Relaxed surfaces of Zr2Rh3Pd3 (Pmmm)

Miller indices refer to the conventional cell with roughly a = 4.0 Å, b = 4.0 Å, c = 7.9 Å. A slab's termination, or an adsorbate's site, needn't be the most stable one. Unless it was free, the lattice is the bulk crystal's, which may come from another functional.

A (112) slab (12 Pd, 12 Rh and 8 Zr atoms), relaxed in RPBE:
32
Lattice="5.7305 0 0 -0.0669 9.7663 0 0 0 22.0116" pbc="T T F"
Pd 2.883 1.548 7.472
Pd 4.281 4.004 7.493
Pd -0.006 6.451 7.494
Rh 1.416 3.979 7.588
Rh 1.418 8.862 7.562
Rh 4.291 8.879 7.562
Zr -0.001 1.572 7.698
Zr 2.83 6.539 7.712
Zr 2.856 9.638 9.695
Rh 4.34 2.346 9.817
Zr 0.013 4.822 9.752
Rh 4.294 7.221 9.84
Pd 1.489 2.338 9.88
Pd 2.879 4.783 9.872
Rh 1.417 7.231 9.866
Pd -0.01 9.662 9.874
Pd 4.308 0.704 12.132
Pd 0.01 3.147 12.137
Rh 4.314 5.577 12.146
Pd 2.851 8.025 12.14
Rh 1.458 0.696 12.194
Rh 1.436 5.587 12.172
Zr 2.874 3.171 12.317
Zr -0.013 7.987 12.259
Zr 0.068 1.47 14.313
Zr 2.901 6.27 14.299
Rh 1.44 3.929 14.449
Rh 4.313 3.946 14.45
Rh 4.315 8.829 14.423
Pd 2.915 1.494 14.54
Pd 0.006 6.358 14.518
Pd 1.45 8.804 14.519

A (112) slab with CO added as an adsorbate (1 C, 1 O, 12 Pd, 12 Rh and 8 Zr atoms), relaxed in RPBE with the first 16 atoms held:
34
Lattice="5.7305 0 0 -0.0669 9.7663 0 0 0 22.0116" pbc="T T F"
Pd 2.883 1.548 6.222
Pd 4.281 4.004 6.243
Pd -0.006 6.451 6.244
Rh 1.416 3.979 6.338
Rh 1.418 8.862 6.312
Rh 4.291 8.879 6.312
Zr -0.001 1.572 6.448
Zr 2.83 6.539 6.462
Zr 2.856 9.638 8.445
Zr 0.013 4.822 8.502
Pd 1.489 2.338 8.63
Rh 4.34 2.346 8.567
Pd 2.879 4.783 8.622
Rh 1.417 7.231 8.616
Rh 4.294 7.221 8.59
Pd -0.01 9.662 8.624
Rh 1.465 0.707 10.949
Pd 4.31 0.716 10.888
Pd 0.01 3.149 10.904
Rh 1.433 5.59 10.925
Rh 4.328 5.584 10.897
Pd 2.854 8.036 10.871
Zr -0.01 7.999 11.008
Zr 2.879 3.179 11.066
Zr 2.919 6.334 13.016
Zr 0.075 1.435 13.073
Rh 4.324 8.801 13.17
Pd 2.931 1.46 13.287
Rh 1.477 3.909 13.282
Rh 4.322 3.92 13.284
Pd 0.023 6.351 13.272
Pd 1.452 8.794 13.267
C 2.904 3.908 14.717
O 2.903 3.917 15.909

A (112) slab with CO added as an adsorbate (1 C, 1 O, 12 Pd, 12 Rh and 8 Zr atoms), relaxed in RPBE with the first 16 atoms held:
34
Lattice="5.7305 0 0 -0.0669 9.7663 0 0 0 22.0116" pbc="T T F"
Pd 2.883 1.548 6.222
Pd 4.281 4.004 6.243
Pd -0.006 6.451 6.244
Rh 1.416 3.979 6.338
Rh 1.418 8.862 6.312
Rh 4.291 8.879 6.312
Zr -0.001 1.572 6.448
Zr 2.83 6.539 6.462
Zr 2.856 9.638 8.445
Zr 0.013 4.822 8.502
Pd 1.489 2.338 8.63
Rh 4.34 2.346 8.567
Pd 2.879 4.783 8.622
Rh 1.417 7.231 8.616
Rh 4.294 7.221 8.59
Pd -0.01 9.662 8.624
Pd 4.335 0.686 10.901
Pd 0.012 3.135 10.881
Rh 1.43 5.591 10.924
Rh 4.334 5.571 10.89
Pd 2.868 8.018 10.903
Rh 1.476 0.681 10.952
Zr 0.008 7.974 11.003
Zr 2.881 3.164 11.062
Zr 2.907 6.229 13.038
Zr 0.106 1.491 13.064
Rh 1.452 3.906 13.202
Rh 4.329 3.927 13.194
Pd 2.947 1.472 13.273
Pd 0.03 6.353 13.338
Pd 1.475 8.777 13.288
Rh 4.35 8.788 13.263
C 5.238 8.016 14.781
O 5.435 7.908 15.943
